Relaxed point defects in YCoC6N6 (P63/mmc)

Each is one defect in a periodic cell, named by the atoms that it adds and removes. Nearby atoms may have rearranged, and its site needn't be the most stable one. Unless it was free, the lattice is the bulk crystal's, which may come from another functional.

One interstitial Cu atom (C36Co6CuN36Y6, net moment 1 μB), relaxed in r2SCAN with the lattice free:
85
Lattice="-0.1039 -12.9213 -0.0697 11.0942 -6.3687 0.0526 0.0996 0.0707 12.9925" pbc="T T T"
Co 7.393 -12.982 -0.011
Co 3.612 -6.356 -0.007
Co 11.063 -6.411 0.098
C 6.079 -13.773 1.048
C 9.682 -7.337 0.958
C 2.315 -7.174 1.04
C 8.717 -13.721 1.077
C 7.315 -11.484 1.084
C 4.914 -7.144 1.063
C 3.606 -4.859 1.111
C 1.277 -0.831 1.136
C 10.875 -17.917 1.26
N 8.818 -7.901 1.485
N 5.254 -14.226 1.724
N 1.539 -7.72 1.706
N 5.706 -7.663 1.729
N 9.524 -14.165 1.781
N 7.231 -10.548 1.759
N 3.627 -3.947 1.825
N 2.106 -1.256 1.826
N 10.915 -16.995 1.992
Y 7.279 -8.668 3.149
Y 3.654 -15.039 3.246
Y 0.032 -8.551 3.264
Cu 10.475 -18.166 3.599
C 9.577 -6.716 4.114
N 8.891 -7.605 4.422
N 2.127 -14.099 4.715
N 5.261 -14.065 4.707
N 7.361 -10.424 4.7
N 5.755 -7.734 4.69
N 1.581 -7.532 4.698
N 9.506 -14.084 4.759
N 0.243 -10.351 4.765
N 3.834 -3.947 4.778
C 1.372 -13.603 5.449
C 6.053 -13.594 5.41
C 8.689 -13.614 5.435
C 7.378 -11.338 5.411
C 5.003 -7.228 5.411
C 2.397 -7.116 5.409
C 3.794 -4.89 5.448
C 0.19 -11.283 5.496
Co 7.377 -12.843 6.507
Co 3.732 -6.418 6.513
Co 0.16 -12.768 6.583
C 9.805 -18.463 7.576
C 7.333 -14.368 7.575
C 8.706 -12.09 7.596
C 6.101 -12.043 7.612
C 3.7 -7.936 7.606
C 11.107 -7.828 7.596
C 5.065 -5.688 7.608
C 2.424 -5.628 7.584
C 1.456 -12.112 7.793
N 7.295 -15.321 8.233
N 10.995 -8.804 8.218
N 1.605 -5.144 8.245
N 9.514 -11.619 8.28
N 5.348 -11.534 8.33
N 3.699 -8.858 8.307
N 5.872 -5.222 8.295
N 9.034 -5.118 8.284
N 2.249 -11.676 8.523
Y 11.089 -10.573 9.724
Y 7.472 -4.242 9.749
Y 3.773 -10.648 9.857
N 0.135 -2.326 11.137
N 7.502 -15.331 11.166
N 1.592 -5.072 11.193
N 5.34 -11.647 11.29
N 9.549 -11.514 11.253
N 3.787 -8.758 11.257
N 5.868 -5.058 11.264
N 9.072 -5.118 11.271
N 2.17 -11.476 11.435
C 0.15 -1.413 11.85
C 7.516 -14.409 11.866
C 6.165 -12.148 11.929
C 8.78 -12.065 11.92
C 3.75 -7.798 11.904
C 2.398 -5.525 11.89
C 5.038 -5.512 11.931
C 1.328 -12.007 12.027
C 9.878 -5.558 11.976
